Relaxed structures: P63mc InN(11-20) on I4/mmm Bi2O2Se(101)

2 cells of InN(11-20) on 3 of Bi2O2Se(101), with [1-10-1] along [1-3-1]; the film is strained by +4.6% and +1.8% in the plane and −2.6% along its normal. The learned potential PET-MAD placed the film on the substrate, for up to three pairs of terminations. DFT then relaxed up to 6 Å on each side of the interface, with the rest of the substrate held and the rest of the film rigid, and the same atoms of each slab alone.

The interface (36 Bi, 52 In, 52 N, 36 O and 18 Se atoms), relaxed in r2SCAN+rVV10:
194
Lattice="-5.8267 -6.4131 0 5.8267 -6.4131 0 0 0 57.6" pbc="T T F"
Bi -0.015 -11.469 7.239
Bi -1.958 -5.056 7.239
Bi 1.927 -5.055 7.239
O -1.944 -10.233 7.416
O 1.941 -10.233 7.416
O -0.001 -3.82 7.416
Se -3.879 -6.99 8.34
Se 0.006 -6.99 8.34
Se 3.89 -6.99 8.34
O -0.001 -10.595 9.219
O -1.943 -4.182 9.219
O 1.942 -4.182 9.219
Bi -1.945 -9.4 9.428
Bi 1.94 -9.4 9.428
Bi -0.003 -2.987 9.428
Bi -0.001 -12.366 10.814
Bi -1.943 -5.953 10.814
Bi 1.941 -5.953 10.814
O -3.884 -4.659 11.099
O 0 -4.659 11.099
O 3.885 -4.659 11.099
Se -3.884 -8.121 12.02
Se 0 -8.121 12.02
Se 3.885 -8.121 12.02
O 0 -11.621 12.945
O -1.942 -5.208 12.945
O 1.942 -5.208 12.945
Bi -1.942 -10.419 13.327
Bi 1.942 -10.419 13.327
Bi 0 -4.006 13.327
Bi -1.942 -6.998 14.414
Bi 1.942 -6.998 14.414
Bi 0 -0.585 14.414
O -3.884 -5.796 14.796
O 0 -5.796 14.796
O 3.885 -5.796 14.796
Se 0 -9.297 15.722
Se -1.942 -2.884 15.722
Se 1.942 -2.884 15.722
O 0 -12.798 16.647
O -1.942 -6.384 16.647
O 1.942 -6.384 16.647
Bi -3.884 -5.182 17.029
Bi 0 -5.182 17.029
Bi 3.885 -5.182 17.029
Bi -1.942 -8.175 18.116
Bi 1.942 -8.175 18.116
Bi 0 -1.762 18.116
O -3.885 -6.973 18.498
O 0 -6.973 18.498
O 3.885 -6.973 18.498
Se 0 -10.473 19.424
Se -1.942 -4.06 19.424
Se 1.942 -4.06 19.424
O -1.942 -7.561 20.349
O 1.942 -7.561 20.349
O 0 -1.148 20.349
Bi -3.884 -6.359 20.731
Bi 0 -6.359 20.731
Bi 3.885 -6.359 20.731
Bi -1.942 -9.351 21.818
Bi 1.942 -9.351 21.818
Bi 0 -2.938 21.818
O -3.884 -8.149 22.2
O 0 -8.149 22.2
O 3.885 -8.149 22.2
Se -0.016 -11.651 23.15
Se 1.922 -5.281 23.053
Se -1.949 -5.226 23.162
O -1.941 -8.66 24.027
O -0.013 -2.246 24.009
O 1.958 -8.778 24.08
Bi -3.884 -7.475 24.269
Bi 0.062 -7.492 24.405
Bi 3.865 -7.49 24.418
Bi 1.954 -10.448 25.639
Bi 0.181 -4.059 25.61
Bi -2.09 -10.409 25.652
O 1.919 -2.764 25.715
O 0.09 -9.283 26.003
O -1.995 -2.903 26.045
Se 1.902 -6.249 26.598
Se -1.786 -6.279 27.036
Se 5.519 -6.3 27.141
O -2.116 -9.58 27.647
O 0.244 -3.322 27.733
O 1.95 -9.946 28.015
Bi -3.937 -7.741 27.971
Bi -0.203 -8.807 28.132
Bi -1.799 -2.569 28.215
In 4.195 -5.835 29.642
In 1.072 -4.206 29.609
N -0.587 -10.391 29.837
N -3.729 -6.354 29.835
In -1.621 -6.077 29.806
N 2.117 -6 29.856
N -1.106 -4.041 29.896
In 1.495 -10.757 29.958
N 4.908 -7.201 31.341
N 1.981 -2.981 31.306
In -1.627 -9.345 31.4
N -0.842 -7.28 31.406
In 1.372 -7.243 31.393
N 2.054 -9.324 31.487
In -4.572 -7.349 31.507
In -1.614 -2.856 31.593
In 4.201 -6.131 33.132
In 1.339 -4.075 33.12
N -0.932 -10.462 33.154
In 1.26 -10.453 33.181
N -3.814 -6.122 33.161
In -1.608 -6.143 33.151
N 2.017 -6.147 33.185
N -0.858 -4.077 33.208
In -1.625 -9.35 34.879
N 2.004 -9.333 34.878
In -4.538 -7.253 34.878
N -0.909 -7.27 34.879
In 1.288 -7.253 34.878
N 4.918 -7.27 34.879
In -1.625 -2.937 34.879
N 2.004 -2.92 34.878
N -0.909 -10.477 36.604
In 1.288 -10.46 36.603
N -3.823 -6.126 36.603
In -1.625 -6.143 36.604
N 2.004 -6.126 36.603
In 4.202 -6.143 36.604
N -0.909 -4.063 36.604
In 1.288 -4.047 36.603
In -1.625 -9.35 38.329
N 2.004 -9.333 38.328
In -4.538 -7.253 38.328
N -0.909 -7.27 38.329
In 1.288 -7.253 38.328
N 4.918 -7.27 38.329
In -1.625 -2.937 38.329
N 2.004 -2.92 38.328
N -0.909 -10.477 40.054
In 1.288 -10.46 40.053
N -3.823 -6.126 40.053
In -1.625 -6.143 40.054
N 2.004 -6.126 40.053
In 4.202 -6.143 40.054
N -0.909 -4.063 40.054
In 1.288 -4.047 40.053
In -1.625 -9.35 41.779
N 2.004 -9.333 41.778
In -4.538 -7.253 41.778
N -0.909 -7.27 41.779
In 1.288 -7.253 41.778
N 4.918 -7.27 41.779
In -1.625 -2.937 41.779
N 2.004 -2.92 41.778
N -0.909 -10.477 43.504
In 1.288 -10.46 43.503
N -3.823 -6.126 43.503
In -1.625 -6.143 43.504
N 2.004 -6.126 43.503
In 4.202 -6.143 43.504
N -0.909 -4.063 43.504
In 1.288 -4.047 43.503
In -1.625 -9.35 45.229
N 2.004 -9.333 45.228
In -4.538 -7.253 45.228
N -0.909 -7.27 45.229
In 1.288 -7.253 45.228
N 4.918 -7.27 45.229
In -1.625 -2.937 45.229
N 2.004 -2.92 45.228
In 1.281 -10.469 46.915
In -1.632 -6.136 46.916
In 4.195 -6.136 46.916
In 1.281 -4.056 46.915
N -0.92 -10.467 46.959
N -3.832 -6.137 46.96
N 1.995 -6.137 46.96
N -0.92 -4.053 46.959
In -1.624 -9.321 48.725
N 2.011 -9.338 48.682
In -4.538 -7.284 48.727
N -0.903 -7.266 48.684
In 1.289 -7.284 48.727
N 4.924 -7.266 48.684
In -1.624 -2.908 48.725
N 2.011 -2.925 48.682
In 1.163 -10.682 50.131
In -1.749 -5.924 50.135
In 4.078 -5.924 50.135
In 1.163 -4.269 50.131
N -0.871 -10.468 50.371
N -3.785 -6.138 50.374
N 2.042 -6.138 50.374
N -0.871 -4.055 50.371

The strained slab of P63mc InN(11-20) alone (52 In and 52 N atoms), relaxed in r2SCAN+rVV10:
104
Lattice="-5.8267 -6.4131 0 5.8267 -6.4131 0 0 0 34.56" pbc="T T F"
N -0.881 -10.463 6.96
N -3.795 -6.127 6.959
N 2.032 -6.127 6.959
N -0.881 -4.049 6.96
In 1.162 -10.662 7.181
In -1.752 -5.927 7.181
In 4.075 -5.927 7.181
In 1.162 -4.249 7.181
In -1.625 -9.319 8.608
In -4.538 -7.269 8.607
In 1.289 -7.269 8.607
In -1.625 -2.906 8.608
N 2.012 -9.325 8.651
N -0.901 -7.263 8.651
N 4.925 -7.263 8.651
N 2.012 -2.912 8.651
N -0.915 -10.458 10.382
In 1.285 -10.46 10.406
N -3.828 -6.13 10.381
In -1.628 -6.128 10.406
N 1.999 -6.13 10.381
In 4.199 -6.128 10.406
N -0.915 -4.045 10.382
In 1.285 -4.047 10.406
In -1.621 -9.342 12.105
N 2.007 -9.325 12.104
N -0.905 -7.262 12.105
N 4.921 -7.262 12.105
In -4.535 -7.245 12.104
In 1.292 -7.245 12.104
In -1.621 -2.929 12.105
N 2.007 -2.912 12.104
N -0.905 -10.469 13.83
In 1.292 -10.452 13.829
N -3.82 -6.119 13.829
In -1.621 -6.135 13.83
N 2.007 -6.119 13.829
In 4.205 -6.135 13.83
N -0.905 -4.056 13.83
In 1.292 -4.039 13.829
In -1.621 -9.342 15.555
N 2.007 -9.325 15.554
N -0.905 -7.262 15.555
N 4.921 -7.262 15.555
In -4.535 -7.245 15.554
In 1.292 -7.245 15.554
In -1.621 -2.929 15.555
N 2.007 -2.912 15.554
N -0.905 -10.469 17.28
In 1.292 -10.452 17.279
N -3.82 -6.119 17.279
In -1.621 -6.135 17.28
N 2.007 -6.119 17.279
In 4.205 -6.135 17.28
N -0.905 -4.056 17.28
In 1.292 -4.039 17.279
In -1.621 -9.342 19.005
N 2.007 -9.325 19.004
N -0.905 -7.262 19.005
N 4.921 -7.262 19.005
In -4.535 -7.245 19.004
In 1.292 -7.245 19.004
In -1.621 -2.929 19.005
N 2.007 -2.912 19.004
N -0.905 -10.469 20.73
In 1.292 -10.452 20.729
N -3.82 -6.119 20.729
In -1.621 -6.135 20.73
N 2.007 -6.119 20.729
In 4.205 -6.135 20.73
N -0.905 -4.056 20.73
In 1.292 -4.039 20.729
In -1.621 -9.342 22.455
N 2.007 -9.325 22.454
N -0.905 -7.262 22.455
N 4.921 -7.262 22.455
In -4.535 -7.245 22.454
In 1.292 -7.245 22.454
In -1.621 -2.929 22.455
N 2.007 -2.912 22.454
In 1.284 -10.461 24.141
In -1.629 -6.128 24.142
In 4.198 -6.128 24.142
In 1.284 -4.048 24.141
N -0.916 -10.459 24.185
N -3.829 -6.129 24.186
N 1.998 -6.129 24.186
N -0.916 -4.045 24.185
N 2.014 -9.33 25.908
N -0.899 -7.258 25.91
N 4.927 -7.258 25.91
N 2.014 -2.917 25.908
In -1.621 -9.313 25.951
In -4.535 -7.276 25.953
In 1.292 -7.276 25.953
In -1.621 -2.9 25.951
In 1.167 -10.674 27.357
In -1.745 -5.916 27.361
In 4.081 -5.916 27.361
In 1.167 -4.261 27.357
N -0.868 -10.46 27.597
N -3.781 -6.13 27.6
N 2.045 -6.13 27.6
N -0.868 -4.047 27.597
